Relaxed surfaces of MnCoO2 (R-3m)

Miller indices refer to the conventional cell with roughly a = 3.1 Å, c = 15.1 Å. A slab's termination, or an adsorbate's site, needn't be the most stable one. Unless it was free, the lattice is the bulk crystal's, which may come from another functional.

A (10-14) slab with OH added as an adsorbate (Co8HMn8O17, net moment 1 μB), relaxed in r2SCAN+U with the first 8 atoms held:
34
Lattice="-6.1819 0 0 -3.091 -6.1154 0 0 0 20.8678" pbc="T T F"
O -7.734 -4.551 5.872
O -4.643 -4.55 5.873
Co -6.191 -3.071 5.948
Co -3.101 -3.071 5.947
O -4.635 -1.584 5.93
O -1.545 -1.583 5.929
Mn -6.188 -0.028 5.893
Mn -3.096 -0.028 5.895
Mn -7.737 -4.588 8.088
Mn -4.636 -4.573 8.089
O -6.203 -2.988 8.072
O -3.08 -2.983 8.071
Co -4.639 -1.519 8.087
Co -1.551 -1.511 8.075
O -6.2 -0.048 8.104
O -3.076 -0.046 8.117
O -4.644 -1.461 10.243
Co -6.211 -6.105 10.286
Co -3.101 -6.102 10.278
O -7.765 -4.604 10.26
O -4.636 -4.607 10.262
Mn -6.18 -3.023 10.284
Mn -3.101 -3.019 10.3
O -1.549 -1.463 10.441
O -6.322 -6.021 12.368
Co -4.675 -4.672 12.392
Co -7.653 -4.507 12.386
O -6.007 -3.153 12.428
O -0.149 -0.007 12.38
O -2.872 -2.992 12.467
Mn -4.664 -1.492 12.525
Mn -1.547 -1.484 12.538
O -1.458 -1.403 14.383
H -1.933 -2.148 14.764

A (10-14) slab with O added as an adsorbate (Co8Mn8O17), relaxed in r2SCAN+U with the first 8 atoms held:
33
Lattice="-6.1819 0 0 -3.091 -6.1154 0 0 0 20.8678" pbc="T T F"
O -7.734 -4.551 5.872
O -4.643 -4.55 5.873
Co -6.191 -3.071 5.948
Co -3.101 -3.071 5.947
O -4.635 -1.584 5.93
O -1.545 -1.583 5.929
Mn -6.188 -0.028 5.893
Mn -3.096 -0.028 5.895
Mn -7.732 -4.579 8.094
Mn -4.641 -4.583 8.078
O -6.186 -2.999 8.072
O -3.094 -2.995 8.077
Co -4.64 -1.516 8.089
Co -1.55 -1.516 8.082
O -6.177 -0.038 8.097
O -3.103 -0.035 8.111
O -1.532 -1.46 10.245
Co -6.182 -6.094 10.282
Co -3.093 -6.082 10.254
O -7.745 -4.608 10.338
O -4.626 -4.598 10.262
Mn -6.185 -3.018 10.276
Mn -3.103 -3.021 10.292
O -4.664 -1.442 10.296
O -6.119 -6.028 12.349
O -3.419 -5.974 12.413
Co -4.744 -4.467 12.422
Co -7.686 -4.497 12.5
O -3.116 -3.065 12.502
O -6.194 -3.015 12.5
Mn -1.619 -1.544 12.478
Mn -4.568 -1.491 12.564
O -8.573 -5.967 13.506

A (10-14) slab with O added as an adsorbate (Co8Mn8O17), relaxed in r2SCAN+U with the first 8 atoms held:
33
Lattice="-6.1819 0 0 -3.091 -6.1154 0 0 0 20.8678" pbc="T T F"
O -7.734 -4.551 5.872
O -4.643 -4.55 5.873
Co -6.191 -3.071 5.948
Co -3.101 -3.071 5.947
O -4.635 -1.584 5.93
O -1.545 -1.583 5.929
Mn -6.188 -0.028 5.893
Mn -3.096 -0.028 5.895
Mn -7.728 -4.587 8.088
Mn -4.645 -4.576 8.089
O -6.198 -2.984 8.076
O -3.081 -2.992 8.069
Co -4.64 -1.516 8.086
Co -1.551 -1.508 8.077
O -3.084 -0.047 8.105
O -0.022 -0.04 8.111
O -4.645 -1.445 10.238
Co -9.244 -6.087 10.279
Co -6.18 -6.092 10.293
O -7.687 -4.586 10.272
O -4.64 -4.613 10.28
Mn -6.171 -3.013 10.291
Mn -3.109 -3.02 10.279
O -1.561 -1.454 10.402
O -9.126 -5.966 12.349
O -6.011 -6.104 12.434
Co -4.588 -4.621 12.427
Co -7.8 -4.468 12.41
O -3.292 -3.095 12.429
O -6.414 -2.948 12.45
Mn -1.547 -1.459 12.476
Mn -4.64 -1.455 12.565
O -1.41 -1.522 14.314

A (10-14) slab with O added as an adsorbate (Co8Mn8O17, net moment 2 μB), relaxed in r2SCAN+U with the first 8 atoms held:
33
Lattice="-6.1819 0 0 -3.091 -6.1154 0 0 0 20.8678" pbc="T T F"
O -7.734 -4.551 5.872
O -4.643 -4.55 5.873
Co -6.191 -3.071 5.948
Co -3.101 -3.071 5.947
O -4.635 -1.584 5.93
O -1.545 -1.583 5.929
Mn -6.188 -0.028 5.893
Mn -3.096 -0.028 5.895
Mn -7.736 -4.591 8.087
Mn -4.636 -4.574 8.091
O -6.204 -2.987 8.07
O -3.079 -2.983 8.072
Co -4.639 -1.518 8.09
Co -1.549 -1.509 8.073
O -3.073 -0.05 8.113
O -6.202 -0.048 8.108
O -4.644 -1.46 10.241
Co -6.195 -6.097 10.282
Co -3.091 -6.094 10.278
O -7.742 -4.609 10.254
O -4.635 -4.609 10.263
Mn -6.18 -3.028 10.279
Mn -3.096 -3.021 10.287
O -1.546 -1.457 10.463
O -6.212 -6.024 12.357
O -3.127 -6.041 12.372
Co -4.649 -4.565 12.407
Co -7.721 -4.524 12.399
O -6.168 -3.071 12.425
O -3.051 -3.042 12.455
Mn -4.647 -1.477 12.51
Mn -1.544 -1.463 12.529
O -1.452 -1.338 14.297

A (10-14) slab with O added as an adsorbate (Co8Mn8O17, net moment 2 μB), relaxed in r2SCAN+U with the first 8 atoms held:
33
Lattice="-6.1819 0 0 -3.091 -6.1154 0 0 0 20.8678" pbc="T T F"
O -7.734 -4.551 5.872
O -4.643 -4.55 5.873
Co -6.191 -3.071 5.948
Co -3.101 -3.071 5.947
O -4.635 -1.584 5.93
O -1.545 -1.583 5.929
Mn -6.188 -0.028 5.893
Mn -3.096 -0.028 5.895
Mn -7.73 -4.589 8.087
Mn -4.643 -4.573 8.089
O -6.199 -2.984 8.071
O -3.077 -2.989 8.073
Co -4.641 -1.516 8.087
Co -1.548 -1.509 8.077
O -3.081 -0.048 8.107
O -0.024 -0.044 8.11
O -4.641 -1.447 10.236
Co -9.254 -6.089 10.285
Co -6.179 -6.089 10.282
O -7.702 -4.599 10.266
O -4.641 -4.604 10.272
Mn -6.179 -3.011 10.291
Mn -3.104 -3.015 10.28
O -1.554 -1.451 10.431
O -6.059 -6.07 12.384
O -9.161 -5.985 12.364
Co -4.61 -4.595 12.413
Co -7.789 -4.479 12.399
O -3.248 -3.093 12.429
O -6.367 -2.98 12.459
Mn -4.631 -1.46 12.527
Mn -1.549 -1.447 12.526
O -1.619 -1.364 14.307

A (10-14) slab with O2H added as an adsorbate (Co8HMn8O18, net moment 1 μB), relaxed in r2SCAN+U with the first 8 atoms held:
35
Lattice="-6.1819 0 0 -3.091 -6.1154 0 0 0 20.8678" pbc="T T F"
O -7.734 -4.551 5.872
O -4.643 -4.55 5.873
Co -6.191 -3.071 5.948
Co -3.101 -3.071 5.947
O -4.635 -1.584 5.93
O -1.545 -1.583 5.929
Mn -6.188 -0.028 5.893
Mn -3.096 -0.028 5.895
Mn -7.729 -4.582 8.085
Mn -4.642 -4.569 8.101
O -6.198 -2.981 8.071
O -3.078 -2.986 8.072
Co -4.638 -1.519 8.088
Co -1.549 -1.509 8.07
O -3.077 -0.044 8.109
O -0.024 -0.042 8.11
O -7.72 -4.603 10.249
O -4.635 -1.462 10.236
Co -9.26 -6.092 10.265
Co -6.19 -6.091 10.282
O -4.647 -4.597 10.288
Mn -6.18 -3.025 10.302
Mn -3.102 -3.028 10.299
O -1.554 -1.459 10.44
O -9.211 -6.032 12.331
O -6.167 -6.071 12.387
Co -7.745 -4.511 12.394
Co -4.607 -4.616 12.474
O -3.129 -3.078 12.468
O -6.259 -3.046 12.474
Mn -4.652 -1.506 12.48
Mn -1.547 -1.418 12.517
O -1.46 -1.126 14.421
O -4.64 -5.846 14.675
H -5.591 -5.748 14.844

A (10-14) slab with O2H added as an adsorbate (Co8HMn8O18, net moment 1 μB), relaxed in r2SCAN+U with the first 8 atoms held:
35
Lattice="-6.1819 0 0 -3.091 -6.1154 0 0 0 20.8678" pbc="T T F"
O -7.734 -4.551 5.872
O -4.643 -4.55 5.873
Co -6.191 -3.071 5.948
Co -3.101 -3.071 5.947
O -4.635 -1.584 5.93
O -1.545 -1.583 5.929
Mn -6.188 -0.028 5.893
Mn -3.096 -0.028 5.895
Mn -7.739 -4.577 8.074
Mn -4.642 -4.573 8.092
O -6.188 -2.994 8.067
O -3.089 -2.994 8.069
Co -4.646 -1.519 8.084
Co -1.546 -1.519 8.09
O -6.196 -0.035 8.101
O -3.094 -0.037 8.112
Co -6.182 -6.092 10.245
O -4.652 -1.464 10.237
Co -3.102 -6.1 10.272
O -7.707 -4.614 10.251
O -4.634 -4.578 10.291
Mn -6.194 -3.019 10.3
Mn -3.095 -3.012 10.291
O -1.566 -1.441 10.291
O -6.168 -6.014 12.288
O -3.036 -6.005 12.357
Co -7.755 -4.524 12.393
Mn -4.661 -1.49 12.448
Co -4.634 -4.607 12.456
O -6.227 -3.066 12.501
O -3.142 -3.076 12.483
Mn -1.574 -1.45 12.638
O -4.691 -5.372 14.57
O -1.784 -0.656 14.577
H -5.501 -5.052 14.997

A (10-14) slab with O2H added as an adsorbate (Co8HMn8O18, net moment 1 μB), relaxed in r2SCAN+U with the first 8 atoms held:
35
Lattice="-6.1819 0 0 -3.091 -6.1154 0 0 0 20.8678" pbc="T T F"
O -7.734 -4.551 5.872
O -4.643 -4.55 5.873
Co -6.191 -3.071 5.948
Co -3.101 -3.071 5.947
O -4.635 -1.584 5.93
O -1.545 -1.583 5.929
Mn -6.188 -0.028 5.893
Mn -3.096 -0.028 5.895
Mn -7.733 -4.59 8.088
Mn -4.639 -4.577 8.089
O -6.199 -2.987 8.068
O -3.08 -2.985 8.075
Co -4.639 -1.514 8.09
Co -1.551 -1.507 8.071
O -6.201 -0.047 8.106
O -3.078 -0.046 8.111
O -4.642 -1.442 10.249
Co -6.191 -6.092 10.3
Co -3.086 -6.087 10.291
O -7.73 -4.601 10.264
O -4.636 -4.607 10.27
Mn -6.179 -3.015 10.265
Mn -3.102 -3.01 10.295
O -1.549 -1.45 10.423
O -6.165 -6.039 12.41
O -3.083 -5.991 12.398
Co -7.729 -4.512 12.393
Co -4.645 -4.547 12.4
O -6.2 -3.063 12.412
O -3.1 -3.047 12.465
Mn -1.512 -1.465 12.518
Mn -4.639 -1.475 12.554
O -1.363 -1.487 14.441
O -6.198 -1.325 14.818
H -6.139 -0.361 14.928

A (10-14) slab with O2H added as an adsorbate (Co8HMn8O18, net moment 1 μB), relaxed in r2SCAN+U with the first 8 atoms held:
35
Lattice="-6.1819 0 0 -3.091 -6.1154 0 0 0 20.8678" pbc="T T F"
O -7.734 -4.551 5.872
O -4.643 -4.55 5.873
Co -6.191 -3.071 5.948
Co -3.101 -3.071 5.947
O -4.635 -1.584 5.93
O -1.545 -1.583 5.929
Mn -6.188 -0.028 5.893
Mn -3.096 -0.028 5.895
Mn -7.732 -4.58 8.081
Mn -4.641 -4.58 8.089
O -6.189 -2.998 8.08
O -3.091 -2.998 8.064
Co -4.642 -1.515 8.082
Co -1.544 -1.515 8.086
O -6.181 -0.035 8.104
O -3.095 -0.033 8.096
Co -6.192 -6.113 10.258
O -7.759 -4.592 10.261
O -4.653 -4.603 10.28
Mn -6.183 -2.985 10.314
Mn -3.098 -2.99 10.262
O -4.62 -1.448 10.269
O -1.559 -1.447 10.267
Co -0.027 -0.017 10.29
O -6.405 -5.865 12.32
Co -7.785 -4.611 12.316
O -3.124 -6.046 12.404
Co -4.664 -4.638 12.384
O -2.896 -3.243 12.433
O -6.061 -3.074 12.471
Mn -4.59 -1.503 12.636
Mn -1.463 -1.57 12.765
O -3.679 -1.344 14.629
O -2.221 -1.134 14.591
H -3.734 -2.082 15.25

A (10-14) slab with O2H added as an adsorbate (Co8HMn8O18, net moment 1 μB), relaxed in r2SCAN+U with the first 8 atoms held:
35
Lattice="-6.1819 0 0 -3.091 -6.1154 0 0 0 20.8678" pbc="T T F"
O -7.734 -4.551 5.872
O -4.643 -4.55 5.873
Co -6.191 -3.071 5.948
Co -3.101 -3.071 5.947
O -4.635 -1.584 5.93
O -1.545 -1.583 5.929
Mn -6.188 -0.028 5.893
Mn -3.096 -0.028 5.895
Mn -7.733 -4.602 8.085
Mn -4.638 -4.592 8.087
O -6.198 -3.004 8.086
O -3.082 -2.997 8.076
Co -4.643 -1.529 8.087
Co -1.544 -1.538 8.074
O -6.198 -0.062 8.095
O -3.076 -0.06 8.097
O -4.644 -1.476 10.241
O -7.755 -4.622 10.258
O -4.633 -4.634 10.271
Mn -6.169 -3.04 10.303
Mn -3.11 -3.04 10.277
Co -6.187 -0.015 10.295
Co -3.124 -0.013 10.266
O -1.538 -1.484 10.41
O -6.317 -6.021 12.333
Co -4.714 -4.69 12.38
Co -7.708 -4.569 12.372
O -2.902 -3.056 12.421
O -0.155 -0.025 12.437
O -6.042 -3.132 12.47
Mn -1.581 -1.522 12.511
Mn -4.629 -1.517 12.618
O -1.866 -1.336 14.412
O -3.245 -1.553 14.712
H -3.239 -2.49 14.958

A (10-14) slab with OH added as an adsorbate (Co8HMn8O17, net moment 1 μB), relaxed in r2SCAN+U with the first 8 atoms held:
34
Lattice="-6.1819 0 0 -3.091 -6.1154 0 0 0 20.8678" pbc="T T F"
O -7.734 -4.551 5.872
O -4.643 -4.55 5.873
Co -6.191 -3.071 5.948
Co -3.101 -3.071 5.947
O -4.635 -1.584 5.93
O -1.545 -1.583 5.929
Mn -6.188 -0.028 5.893
Mn -3.096 -0.028 5.895
Mn -7.734 -4.583 8.099
Mn -4.64 -4.584 8.076
O -6.195 -3.007 8.071
O -3.085 -3.008 8.074
Co -4.638 -1.519 8.083
Co -1.551 -1.513 8.081
O -6.175 -0.028 8.104
O -3.106 -0.025 8.101
O -1.555 -1.457 10.228
O -4.636 -1.445 10.236
Co -6.188 -6.092 10.271
Co -3.098 -6.095 10.275
O -4.642 -4.61 10.261
Mn -6.189 -3.018 10.269
Mn -3.094 -3.024 10.288
O -7.737 -4.595 10.439
O -6.181 -6.021 12.376
O -3.114 -6.047 12.375
Co -4.633 -4.545 12.381
O -6.17 -3.058 12.42
O -3.109 -3.033 12.462
Mn -4.646 -1.463 12.474
Mn -1.551 -1.478 12.456
Co -7.688 -4.567 12.582
O -7.735 -4.633 14.395
H -2.406 -4.372 14.759

A (10-14) slab with OH added as an adsorbate (Co8HMn8O17, net moment 1 μB), relaxed in r2SCAN+U with the first 8 atoms held:
34
Lattice="-6.1819 0 0 -3.091 -6.1154 0 0 0 20.8678" pbc="T T F"
O -7.734 -4.551 5.872
O -4.643 -4.55 5.873
Co -6.191 -3.071 5.948
Co -3.101 -3.071 5.947
O -4.635 -1.584 5.93
O -1.545 -1.583 5.929
Mn -6.188 -0.028 5.893
Mn -3.096 -0.028 5.895
Mn -7.731 -4.584 8.084
Mn -4.642 -4.585 8.08
O -6.198 -3.01 8.077
O -3.079 -3.01 8.073
Co -4.641 -1.517 8.087
Co -1.547 -1.513 8.086
O -6.172 -0.024 8.101
O -3.111 -0.025 8.103
O -1.546 -1.465 10.222
O -4.643 -1.434 10.233
Co -6.17 -6.094 10.287
Co -3.103 -6.095 10.281
O -4.643 -4.607 10.25
Mn -6.177 -3.016 10.291
Mn -3.106 -3.009 10.277
O -7.728 -4.597 10.5
O -6.134 -6.035 12.383
O -3.098 -6.037 12.366
Co -4.613 -4.54 12.399
O -3.147 -3.027 12.415
Co -7.726 -4.581 12.479
O -6.187 -3.077 12.459
Mn -1.553 -1.512 12.478
Mn -4.634 -1.435 12.498
O -7.78 -4.627 14.255
H -6.89 -4.435 14.575

A (10-14) slab with OH added as an adsorbate (Co8HMn8O17, net moment 1 μB), relaxed in r2SCAN+U with the first 8 atoms held:
34
Lattice="-6.1819 0 0 -3.091 -6.1154 0 0 0 20.8678" pbc="T T F"
O -7.734 -4.551 5.872
O -4.643 -4.55 5.873
Co -6.191 -3.071 5.948
Co -3.101 -3.071 5.947
O -4.635 -1.584 5.93
O -1.545 -1.583 5.929
Mn -6.188 -0.028 5.893
Mn -3.096 -0.028 5.895
Mn -7.731 -4.583 8.098
Mn -4.642 -4.584 8.077
O -6.195 -3.007 8.074
O -3.084 -3.007 8.071
Co -4.642 -1.519 8.083
Co -1.547 -1.513 8.081
O -6.176 -0.026 8.1
O -3.106 -0.028 8.104
O -1.545 -1.457 10.228
O -4.645 -1.444 10.237
Co -6.183 -6.095 10.275
Co -3.094 -6.092 10.271
O -4.639 -4.61 10.263
Mn -6.189 -3.024 10.288
Mn -3.093 -3.019 10.268
O -7.726 -4.595 10.437
O -6.161 -6.049 12.374
O -3.096 -6.022 12.377
Co -4.647 -4.546 12.384
O -3.116 -3.056 12.419
O -6.179 -3.041 12.462
Mn -4.633 -1.465 12.475
Mn -1.547 -1.48 12.456
Co -7.771 -4.57 12.582
O -7.729 -4.632 14.396
H -6.894 -4.327 14.763

A (10-14) slab with O added as an adsorbate (Co8Mn8O17, net moment 2 μB), relaxed in r2SCAN+U with the first 8 atoms held:
33
Lattice="-6.1819 0 0 -3.091 -6.1154 0 0 0 20.8678" pbc="T T F"
O -7.734 -4.551 5.872
O -4.643 -4.55 5.873
Co -6.191 -3.071 5.948
Co -3.101 -3.071 5.947
O -4.635 -1.584 5.93
O -1.545 -1.583 5.929
Mn -6.188 -0.028 5.893
Mn -3.096 -0.028 5.895
Mn -7.733 -4.583 8.095
Mn -4.639 -4.582 8.078
O -6.195 -3.008 8.072
O -3.082 -3.004 8.073
Co -4.642 -1.518 8.084
Co -1.547 -1.513 8.083
O -6.179 -0.027 8.1
O -3.105 -0.028 8.104
O -4.652 -1.449 10.236
O -1.543 -1.45 10.244
Co -6.18 -6.096 10.266
Co -3.089 -6.093 10.277
O -4.631 -4.603 10.266
Mn -6.188 -3.023 10.278
Mn -3.095 -3.018 10.279
O -7.726 -4.604 10.43
O -9.202 -6.002 12.389
O -6.159 -6.015 12.352
Co -4.629 -4.554 12.391
O -6.279 -3.125 12.434
O -3.172 -3.02 12.421
Co -7.688 -4.606 12.49
Mn -4.639 -1.459 12.488
Mn -1.574 -1.528 12.476
O -7.763 -4.646 14.176

A (10-14) slab with O added as an adsorbate (Co8Mn8O17), relaxed in r2SCAN+U with the first 8 atoms held:
33
Lattice="-6.1819 0 0 -3.091 -6.1154 0 0 0 20.8678" pbc="T T F"
O -7.734 -4.551 5.872
O -4.643 -4.55 5.873
Co -6.191 -3.071 5.948
Co -3.101 -3.071 5.947
O -4.635 -1.584 5.93
O -1.545 -1.583 5.929
Mn -6.188 -0.028 5.893
Mn -3.096 -0.028 5.895
Mn -7.743 -4.608 8.112
Mn -4.628 -4.604 8.076
O -3.09 -3.001 8.053
Co -4.629 -1.505 8.076
Co -1.562 -1.503 8.086
O -6.184 -0.036 8.086
O -3.102 -0.036 8.093
O -6.192 -3.013 8.191
O -4.637 -4.598 10.219
Mn -6.177 -3 10.206
O -4.712 -1.467 10.182
O -1.532 -1.463 10.202
Co -6.152 -6.1 10.323
Co -3.113 -6.105 10.326
O -7.635 -4.542 10.313
Mn -3.065 -3.018 10.271
O -6.135 -3.003 12.059
O -3.307 -3.003 12.339
O -6.101 -6.065 12.432
O -9.187 -5.959 12.424
Co -4.642 -4.571 12.369
Mn -4.642 -1.392 12.433
Co -7.757 -4.47 12.706
Mn -1.611 -1.673 12.824
O -7.572 -3.428 14.061

A (10-14) slab with O added as an adsorbate (Co8Mn8O17, net moment 4 μB), relaxed in r2SCAN+U with the first 8 atoms held:
33
Lattice="-6.1819 0 0 -3.091 -6.1154 0 0 0 20.8678" pbc="T T F"
O -7.734 -4.551 5.872
O -4.643 -4.55 5.873
Co -6.191 -3.071 5.948
Co -3.101 -3.071 5.947
O -4.635 -1.584 5.93
O -1.545 -1.583 5.929
Mn -6.188 -0.028 5.893
Mn -3.096 -0.028 5.895
Mn -7.732 -4.583 8.092
Mn -4.64 -4.583 8.083
O -6.191 -2.999 8.072
O -3.088 -2.998 8.072
Co -4.64 -1.517 8.087
Co -1.549 -1.511 8.086
O -6.179 -0.034 8.104
O -3.101 -0.034 8.105
Co -6.193 -6.085 10.274
Co -3.088 -6.085 10.274
O -4.64 -4.604 10.272
Mn -6.191 -3.025 10.272
Mn -3.089 -3.025 10.272
O -4.64 -1.462 10.276
O -1.549 -1.44 10.271
O -7.731 -4.595 10.366
O -6.248 -5.966 12.367
O -3.032 -5.966 12.368
Co -4.64 -4.547 12.399
O -6.243 -3.114 12.428
O -3.037 -3.113 12.428
Co -7.731 -4.568 12.473
Mn -1.549 -1.526 12.485
Mn -4.64 -1.436 12.499
O -7.73 -4.595 14.207

A (10-14) slab with O added as an adsorbate (Co8Mn8O17), relaxed in r2SCAN+U with the first 8 atoms held:
33
Lattice="-6.1819 0 0 -3.091 -6.1154 0 0 0 20.8678" pbc="T T F"
O -7.734 -4.551 5.872
O -4.643 -4.55 5.873
Co -6.191 -3.071 5.948
Co -3.101 -3.071 5.947
O -4.635 -1.584 5.93
O -1.545 -1.583 5.929
Mn -6.188 -0.028 5.893
Mn -3.096 -0.028 5.895
Mn -7.73 -4.584 8.09
Mn -4.642 -4.585 8.078
O -6.199 -3.009 8.076
O -3.081 -3.013 8.07
Co -4.641 -1.518 8.084
Co -1.549 -1.512 8.083
O -6.171 -0.022 8.104
O -3.109 -0.025 8.098
O -1.552 -1.457 10.22
O -4.634 -1.442 10.231
Co -6.19 -6.091 10.279
Co -3.112 -6.097 10.279
O -4.654 -4.61 10.256
Mn -6.19 -3.021 10.286
Mn -3.107 -3.015 10.269
O -7.743 -4.6 10.501
O -3.179 -6.058 12.367
O -6.234 -6.021 12.365
Co -4.642 -4.548 12.397
O -3.026 -3.092 12.409
O -6.087 -3.02 12.422
Co -7.744 -4.573 12.538
Mn -1.546 -1.51 12.47
Mn -4.656 -1.442 12.483
O -7.734 -4.6 14.136

A (10-14) slab with O added as an adsorbate (Co8Mn8O17, net moment 2 μB), relaxed in r2SCAN+U with the first 8 atoms held:
33
Lattice="-6.1819 0 0 -3.091 -6.1154 0 0 0 20.8678" pbc="T T F"
O -7.734 -4.551 5.872
O -4.643 -4.55 5.873
Co -6.191 -3.071 5.948
Co -3.101 -3.071 5.947
O -4.635 -1.584 5.93
O -1.545 -1.583 5.929
Mn -6.188 -0.028 5.893
Mn -3.096 -0.028 5.895
Mn -7.732 -4.584 8.089
Mn -4.641 -4.582 8.084
O -6.187 -2.998 8.072
O -3.092 -2.998 8.072
Co -4.64 -1.521 8.086
Co -1.549 -1.511 8.083
O -6.184 -0.036 8.105
O -3.097 -0.035 8.105
Co -6.204 -6.083 10.272
Co -3.077 -6.083 10.272
O -7.731 -4.605 10.326
O -4.64 -4.602 10.295
Mn -6.207 -3.035 10.277
Mn -3.073 -3.035 10.277
O -4.641 -1.469 10.264
O -1.55 -1.435 10.263
O -6.204 -6.017 12.394
O -3.076 -6.017 12.394
Co -4.641 -4.545 12.388
O -6.205 -3.053 12.456
O -3.079 -3.054 12.456
Mn -4.64 -1.484 12.465
Mn -1.549 -1.454 12.461
Co -7.731 -4.553 12.707
O -7.73 -4.639 14.415

A (10-14) slab with O added as an adsorbate (Co8Mn8O17, net moment 2 μB), relaxed in r2SCAN+U with the first 8 atoms held:
33
Lattice="-6.1819 0 0 -3.091 -6.1154 0 0 0 20.8678" pbc="T T F"
O -7.734 -4.551 5.872
O -4.643 -4.55 5.873
Co -6.191 -3.071 5.948
Co -3.101 -3.071 5.947
O -4.635 -1.584 5.93
O -1.545 -1.583 5.929
Mn -6.188 -0.028 5.893
Mn -3.096 -0.028 5.895
Mn -7.731 -4.575 8.101
Mn -4.64 -4.584 8.083
O -6.191 -3.02 8.074
O -3.088 -3.021 8.074
Co -4.64 -1.521 8.082
Co -1.548 -1.526 8.065
O -6.171 -0.016 8.103
O -3.109 -0.015 8.103
O -1.547 -1.499 10.153
O -4.638 -1.443 10.21
O -4.643 -4.58 10.301
Mn -6.157 -2.997 10.302
Mn -3.12 -2.995 10.295
Co -6.18 -0.01 10.258
Co -3.097 -0.006 10.255
O -7.732 -4.612 10.526
O -2.825 -0.135 12.295
O -0.264 -0.147 12.303
Co -4.608 -4.624 12.376
Mn -1.549 -1.549 12.394
O -3.028 -2.955 12.506
O -6.258 -2.939 12.508
Co -7.712 -4.423 12.6
Mn -4.634 -1.184 12.829
O -7.724 -5.47 13.955

A (10-14) slab with O added as an adsorbate (Co8Mn8O17), relaxed in r2SCAN+U with the first 8 atoms held:
33
Lattice="-6.1819 0 0 -3.091 -6.1154 0 0 0 20.8678" pbc="T T F"
O -7.734 -4.551 5.872
O -4.643 -4.55 5.873
Co -6.191 -3.071 5.948
Co -3.101 -3.071 5.947
O -4.635 -1.584 5.93
O -1.545 -1.583 5.929
Mn -6.188 -0.028 5.893
Mn -3.096 -0.028 5.895
Mn -7.732 -4.584 8.086
Mn -4.641 -4.585 8.08
O -6.199 -3.011 8.074
O -3.079 -3.01 8.074
Co -4.64 -1.518 8.085
Co -1.549 -1.512 8.084
O -6.172 -0.023 8.101
O -3.111 -0.023 8.102
O -1.549 -1.457 10.22
O -4.641 -1.441 10.229
Co -6.178 -6.094 10.28
Co -3.1 -6.094 10.28
O -4.64 -4.608 10.256
Mn -6.183 -3.017 10.277
Mn -3.099 -3.017 10.279
O -7.731 -4.599 10.513
O -6.161 -6.04 12.368
O -3.1 -6.037 12.366
Co -4.641 -4.549 12.398
O -6.182 -3.052 12.417
O -3.124 -3.047 12.419
Co -7.731 -4.573 12.534
Mn -4.639 -1.455 12.485
Mn -1.551 -1.507 12.472
O -7.732 -4.601 14.129

A (10-14) slab with O2H added as an adsorbate (Co8HMn8O18, net moment 3 μB), relaxed in r2SCAN+U with the first 8 atoms held:
35
Lattice="-6.1819 0 0 -3.091 -6.1154 0 0 0 20.8678" pbc="T T F"
O -7.734 -4.551 5.872
O -4.643 -4.55 5.873
Co -6.191 -3.071 5.948
Co -3.101 -3.071 5.947
O -4.635 -1.584 5.93
O -1.545 -1.583 5.929
Mn -6.188 -0.028 5.893
Mn -3.096 -0.028 5.895
Mn -7.731 -4.582 8.077
Mn -4.641 -4.578 8.094
O -6.177 -3.004 8.072
O -3.102 -3.004 8.071
Co -4.64 -1.516 8.082
Co -1.549 -1.522 8.088
O -3.082 -0.03 8.102
O -0.017 -0.029 8.101
O -4.639 -1.463 10.234
Co -6.18 -6.095 10.262
Co -3.102 -6.097 10.257
O -7.73 -4.605 10.254
Mn -6.193 -3.02 10.289
Mn -3.088 -3.02 10.287
O -1.549 -1.454 10.267
O -4.642 -4.577 10.422
O -6.167 -5.981 12.332
O -3.118 -5.991 12.317
Co -7.739 -4.54 12.388
Mn -4.643 -1.521 12.423
Co -4.64 -4.632 12.457
O -6.134 -3.109 12.468
O -3.13 -3.094 12.462
Mn -1.536 -1.447 12.592
O -4.577 -4.795 14.277
O -1.544 -0.091 14.633
H -2.417 -0.12 15.047

A (10-14) slab with O2H added as an adsorbate (Co8HMn8O18, net moment 1 μB), relaxed in r2SCAN+U with the first 8 atoms held:
35
Lattice="-6.1819 0 0 -3.091 -6.1154 0 0 0 20.8678" pbc="T T F"
O -7.734 -4.551 5.872
O -4.643 -4.55 5.873
Co -6.191 -3.071 5.948
Co -3.101 -3.071 5.947
O -4.635 -1.584 5.93
O -1.545 -1.583 5.929
Mn -6.188 -0.028 5.893
Mn -3.096 -0.028 5.895
Mn -7.738 -4.584 8.095
Mn -4.635 -4.584 8.084
O -6.191 -3.01 8.067
O -3.088 -3.003 8.077
Co -4.639 -1.518 8.081
Co -1.55 -1.514 8.082
O -6.18 -0.032 8.103
O -3.101 -0.024 8.102
O -1.551 -1.453 10.233
O -4.644 -1.444 10.233
Co -6.184 -6.094 10.256
Co -3.098 -6.088 10.293
O -4.625 -4.607 10.295
Mn -6.187 -3.024 10.254
Mn -3.097 -3.029 10.3
O -7.738 -4.598 10.395
O -6.202 -6.06 12.347
O -3.105 -6.044 12.44
O -6.179 -3.025 12.393
Mn -4.65 -1.489 12.45
Co -7.709 -4.58 12.543
Co -4.679 -4.559 12.456
O -3.098 -3.049 12.482
Mn -1.558 -1.481 12.455
O -7.419 -4.502 14.421
O -6.04 -4.669 14.713
H -5.976 -4.225 15.57

A (10-14) slab with O2H added as an adsorbate (Co8HMn8O18, net moment 3 μB), relaxed in r2SCAN+U with the first 8 atoms held:
35
Lattice="-6.1819 0 0 -3.091 -6.1154 0 0 0 20.8678" pbc="T T F"
O -7.734 -4.551 5.872
O -4.643 -4.55 5.873
Co -6.191 -3.071 5.948
Co -3.101 -3.071 5.947
O -4.635 -1.584 5.93
O -1.545 -1.583 5.929
Mn -6.188 -0.028 5.893
Mn -3.096 -0.028 5.895
Mn -7.74 -4.582 8.089
Mn -4.633 -4.582 8.086
O -6.193 -3.011 8.065
O -3.087 -3 8.076
Co -4.641 -1.52 8.083
Co -1.55 -1.515 8.084
O -6.178 -0.032 8.103
O -3.104 -0.022 8.1
Co -6.184 -6.09 10.238
O -4.647 -1.454 10.245
O -1.546 -1.452 10.237
Co -3.099 -6.083 10.295
O -4.63 -4.599 10.296
Mn -6.185 -3.028 10.254
Mn -3.103 -3.03 10.308
O -7.753 -4.593 10.407
O -6.231 -6.018 12.288
O -3.041 -5.996 12.424
O -6.24 -3.069 12.394
Mn -1.559 -1.487 12.449
Co -7.655 -4.581 12.455
Co -4.668 -4.569 12.513
O -3.051 -3.086 12.482
Mn -4.638 -1.467 12.457
O -7.427 -4.698 14.276
O -6.007 -4.651 14.583
H -5.935 -3.747 14.916
